Relaxed structures: Zr2In9

One point defect at a time was put into Zr2In9: Zr vacancy; In vacancy (10-fold site); In vacancy (11-fold site). The perfect cell has 33 atoms. Its lattice was held, and the atoms relaxed.

Zr2In9 (P-3), relaxed in r2SCAN:
{"group": "P-3", "cell": {"a": 6.221, "c": 7.933}, "sites": [["In", "3e", 0, 0.5, 0], ["In", "6g", 0.1642, 0.3287, 0.6702], ["Zr", "2d", "1/3", "2/3", 0.3199]]}

Zr2In9 (P-3), relaxed in PBEsol:
{"group": "P-3", "cell": {"a": 6.173, "c": 7.849}, "sites": [["In", "3e", 0, 0.5, 0], ["In", "6g", 0.1642, 0.8355, 0.3298], ["Zr", "2d", "1/3", "2/3", 0.6787]]}

A neutral Zr vacancy in Zr2In9 (P-3), 33-atom cell, relaxed in r2SCAN:
{"group": "R3", "cell": {"a": 10.776, "c": 23.798}, "sites": [["In", "9b", 0, 0.8335, 0.4451], ["In", "9b", 0.0002, 0.5052, 0.5583], ["In", "9b", 0.0004, 0.1624, 0.6639], ["In", "9b", 0.0013, 0.8316, 0.11], ["In", "9b", 0.0044, 0.1713, 0.3327], ["In", "9b", 0.0104, 0.5067, 0.2233], ["In", "9b", 0.1643, 0.6681, 0.4426], ["In", "9b", 0.168, 0.4968, 0.6661], ["In", "9b", 0.1711, 0.8265, 0.2238], ["Zr", "3a", 0, 0, 0.225], ["Zr", "3a", 0, 0, 0.8921], ["Zr", "9b", 0.0016, 0.3338, 0.7751]]}

A neutral Zr vacancy in Zr2In9 (P-3), 33-atom cell, relaxed in PBEsol:
{"group": "R3", "cell": {"a": 10.692, "c": 23.546}, "sites": [["In", "9b", 0.0002, 0.5051, 0.2249], ["In", "9b", 0.0003, 0.1627, 0.3308], ["In", "9b", 0.0013, 0.8317, 0.7767], ["In", "9b", 0.0042, 0.171, 0.9994], ["In", "9b", 0.0098, 0.5062, 0.8899], ["In", "9b", 0.1644, 0.668, 0.1094], ["In", "9b", 0.1666, 0.1665, 0.1117], ["In", "9b", 0.1681, 0.4968, 0.3327], ["In", "9b", 0.1708, 0.827, 0.8903], ["Zr", "3a", 0, 0, 0.5584], ["Zr", "3a", 0, 0, 0.8915], ["Zr", "9b", 0.0018, 0.3338, 0.442]]}

A neutral In vacancy (10-fold site) in Zr2In9 (P-3), 33-atom cell, relaxed in r2SCAN:
{"group": "P-1", "cell": {"a": 10.081, "b": 10.081, "c": 10.081, "alpha": 64.61, "beta": 64.61, "gamma": 64.61}, "sites": [["In", "1e", 0.5, 0.5, 0], ["In", "1f", 0.5, 0, 0.5], ["In", "2i", 0.0535, 0.7326, 0.8857], ["In", "2i", 0.0564, 0.2393, 0.3895], ["In", "2i", 0.1119, 0.9451, 0.2815], ["In", "2i", 0.1567, 0.6585, 0.179], ["In", "2i", 0.1656, 0.1906, 0.6529], ["In", "2i", 0.2246, 0.3906, 0.0608], ["In", "2i", 0.2654, 0.5955, 0.4483], ["In", "2i", 0.2745, 0.1051, 0.9483], ["In", "2i", 0.3193, 0.8412, 0.8393], ["In", "2i", 0.3877, 0.0641, 0.2219], ["In", "2i", 0.3954, 0.5626, 0.7164], ["In", "2i", 0.4483, 0.2791, 0.6118], ["Zr", "2i", 0.1152, 0.4392, 0.7909], ["Zr", "2i", 0.2258, 0.9001, 0.557], ["Zr", "2i", 0.4394, 0.7693, 0.1121]]}

A neutral In vacancy (10-fold site) in Zr2In9 (P-3), 33-atom cell, relaxed in PBEsol:
{"group": "P-1", "cell": {"a": 9.985, "b": 9.985, "c": 9.985, "alpha": 64.74, "beta": 64.74, "gamma": 64.74}, "sites": [["In", "1f", 0.5, 0, 0.5], ["In", "1g", 0, 0.5, 0.5], ["In", "2i", 0.0554, 0.7191, 0.8886], ["In", "2i", 0.0641, 0.2219, 0.3874], ["In", "2i", 0.1055, 0.948, 0.2746], ["In", "2i", 0.1588, 0.161, 0.6805], ["In", "2i", 0.192, 0.6513, 0.1661], ["In", "2i", 0.2393, 0.3889, 0.0566], ["In", "2i", 0.2677, 0.1141, 0.9466], ["In", "2i", 0.2789, 0.6124, 0.4493], ["In", "2i", 0.3428, 0.8198, 0.8435], ["In", "2i", 0.3905, 0.0601, 0.2248], ["In", "2i", 0.4051, 0.5513, 0.7345], ["In", "2i", 0.437, 0.2836, 0.6046], ["Zr", "2i", 0.1004, 0.4435, 0.7749], ["Zr", "2i", 0.2304, 0.8876, 0.5606], ["Zr", "2i", 0.4396, 0.7911, 0.1154]]}

A neutral In vacancy (11-fold site) in Zr2In9 (P-3), 33-atom cell, relaxed in r2SCAN:
32
Lattice="3.1107 -5.3879 -7.9328 -6.2214 0 -7.9328 3.1107 5.3879 -7.9328" pbc="T T T"
In -1.533 -0.859 -18.46
In 1.551 -0.814 -18.478
In -0.087 1.906 -18.501
In -1.619 2.797 -15.995
In -1.537 -2.696 -15.89
In 1.556 -2.686 -15.866
In 3.109 -0.002 -15.876
Zr -3.059 -1.825 -13.354
In -1.554 -4.516 -13.258
Zr 3.115 -1.794 -13.289
In -1.521 0.888 -13.344
In 1.544 0.9 -13.278
In 4.708 0.88 -13.261
In -3.114 3.597 -13.278
Zr -0.009 3.589 -13.335
In 0.021 -1.78 -13.229
In -1.701 -0.86 -10.603
In -0.027 1.773 -10.564
In 3.193 -3.723 -10.484
Zr 0.02 -3.598 -10.509
In 1.473 -0.927 -10.535
Zr 3.027 1.699 -10.503
Zr -3.069 1.908 -10.523
In 1.738 4.474 -10.461
In -3.166 0.004 -8.042
In -1.535 -2.657 -7.932
In 1.542 -2.685 -7.92
In 3.071 -0.002 -7.918
In 1.526 2.628 -7.901
In -1.498 0.848 -5.379
In 0.067 -1.776 -5.11
In 1.566 0.808 -5.083

A neutral In vacancy (11-fold site) in Zr2In9 (P-3), 33-atom cell, relaxed in PBEsol:
32
Lattice="3.0866 -5.3462 -7.8485 -6.1733 0 -7.8485 3.0866 5.3462 -7.8485" pbc="T T T"
In -1.523 -0.854 -18.267
In 1.538 -0.808 -18.282
In -0.087 1.891 -18.306
In -1.613 2.785 -15.831
In -1.524 -2.664 -15.717
In 1.542 -2.667 -15.696
In 3.089 -0.004 -15.707
Zr -3.035 -1.81 -13.205
In -1.505 0.884 -13.204
Zr -0.007 3.562 -13.183
In -1.541 -4.479 -13.117
In 0.021 -1.766 -13.086
Zr 3.092 -1.784 -13.138
In 1.535 0.891 -13.134
In 4.674 0.869 -13.12
In -3.088 3.568 -13.136
In -1.688 -0.85 -10.492
In -0.026 1.761 -10.455
In 3.168 -3.696 -10.37
Zr 0.017 -3.569 -10.402
In 1.462 -0.918 -10.421
Zr 3.005 1.685 -10.4
Zr -3.046 1.894 -10.417
In 1.723 4.437 -10.35
In -3.153 0.006 -7.961
In 1.53 -2.667 -7.835
In -1.523 -2.635 -7.845
In 3.053 -0.001 -7.834
In 1.507 2.597 -7.813
In -1.489 0.841 -5.315
In 0.068 -1.766 -5.066
In 1.558 0.8 -5.034
